Relaxed surfaces of AuBi5Ag6Cs12Cl36 (C2/m)

Miller indices refer to the conventional cell with roughly a = 13.2 Å, b = 22.5 Å, c = 13.1 Å, beta = 108.9°. A slab's termination, or an adsorbate's site, needn't be the most stable one. Unless it was free, the lattice is the bulk crystal's, which may come from another functional.

A (13-1) slab (12 Ag, 2 Au, 10 Bi, 72 Cl and 24 Cs atoms), relaxed in r2SCAN with the first 66 atoms held:
120
Lattice="15.1794 0 0 3.8071 19.8356 0 0 0 31.5976" pbc="T T F"
Bi 7.598 13.191 12.648
Au 0 0 12.695
Bi 7.59 0 12.695
Bi 3.799 6.636 12.729
Bi 11.389 6.645 12.741
Bi 15.188 13.199 12.66
Cl 1.689 0.967 14.076
Cl 13.49 0.965 14.077
Cs 15.178 4.352 14.101
Cl 9.476 14.384 14.11
Cl 13.313 14.4 14.127
Cl 5.632 1.078 14.235
Cl 9.547 1.076 14.237
Cl 3.679 4.356 14.212
Cl 11.509 4.367 14.234
Cs 3.813 10.977 14.236
Cl 11.382 17.621 14.242
Cs 7.604 4.392 14.274
Cl 5.738 7.698 14.333
Cl 1.86 7.777 14.278
Cl 13.276 7.816 14.324
Cl 7.718 11.006 14.273
Cl 15.067 11.023 14.291
Cs 11.387 11.125 14.333
Cl 5.72 14.154 14.271
Cl 17.062 14.165 14.292
Cs 7.432 17.578 14.272
Cs 15.367 17.568 14.279
Cl 9.501 7.728 14.386
Cl 3.818 17.397 14.399
Ag 3.703 2.1 15.704
Ag 11.476 2.103 15.702
Ag 3.808 15.328 15.844
Ag 11.388 15.457 15.754
Ag 7.686 8.85 15.894
Ag 15.092 8.847 15.896
Cl 1.887 3.222 17.212
Cl 11.378 13.389 17.199
Cl 13.292 3.134 17.273
Cl 9.529 3.173 17.32
Cl 5.651 3.252 17.265
Cs 3.784 6.558 17.323
Cs 7.764 13.207 17.326
Cs 15.008 13.217 17.319
Cl 9.476 16.631 17.327
Cl 13.313 16.621 17.305
Cs 3.808 19.66 17.264
Cl 7.478 19.779 17.324
Cl 15.308 19.762 17.307
Cl 7.71 6.593 17.386
Cl 15.059 6.583 17.364
Cl 5.757 9.872 17.362
Cl 17.021 9.874 17.361
Cl 3.814 13.164 17.356
Cs 11.382 19.809 17.362
Cs 11.39 6.598 17.496
Cl 9.7 9.983 17.522
Cl 13.078 9.985 17.52
Cl 5.72 16.402 17.487
Cl 17.062 16.385 17.47
Bi 7.59 4.314 18.868
Bi 15.179 4.305 18.856
Bi 3.799 10.95 18.903
Au 11.389 10.95 18.903
Bi 15.188 17.586 18.938
Bi 7.598 17.595 18.95
Cl 7.649 5.899 7.903
Ag 7.605 4.233 9.572
Cs 7.465 8.168 10.369
Ag 3.95 11.497 10.629
Cl 6.305 11.662 10.628
Cl 11.427 8.537 10.669
Ag 10.82 10.833 10.711
Cl 16.807 11.945 10.702
Cl 9.598 12.865 10.698
Cl 7.594 2.252 11.038
Cl 3.788 8.819 11.121
Cl 13.189 12.041 11.223
Cs 11.579 15.696 11.233
Cs 3.936 2.23 11.308
Cs 11.232 2.228 11.306
Cl 5.667 5.354 11.319
Cl 1.886 5.481 11.272
Cl 13.281 5.458 11.318
Cs 15.196 8.631 11.31
Cl 7.205 15.435 11.334
Cl 15.312 15.445 11.262
Cl 9.49 18.724 11.258
Cl 13.362 18.78 11.275
Cl 5.464 19.01 11.305
Cl 17.318 19.019 11.306
Cl 9.487 5.386 11.402
Cs 3.711 15.749 11.428
Cl 1.902 5.564 20.195
Cs 11.485 15.036 20.169
Cs 11.372 2.319 20.288
Cl 9.502 5.469 20.326
Cl 13.287 5.492 20.279
Cl 5.722 5.596 20.279
Cs 7.453 8.72 20.29
Cs 15.336 8.722 20.292
Cl 9.731 11.776 20.292
Cl 13.057 11.767 20.292
Cl 17.013 12.005 20.322
Cl 5.706 12.062 20.339
Cl 15.063 15.34 20.336
Cl 7.99 15.351 20.263
Cs 3.617 15.089 20.365
Cl 17.186 18.744 20.375
Cl 7.601 2.131 20.477
Cl 3.795 8.698 20.56
Ag 0.568 0.117 20.887
Cl 15.141 2.412 20.929
Cl 5.598 17.92 20.899
Cl 13.569 18.84 20.895
Cl 8.89 19.123 20.97
Ag 11.246 19.288 20.969
Cs 3.923 2.782 21.228
Ag 3.783 6.716 22.026
Cl 3.74 5.051 23.694
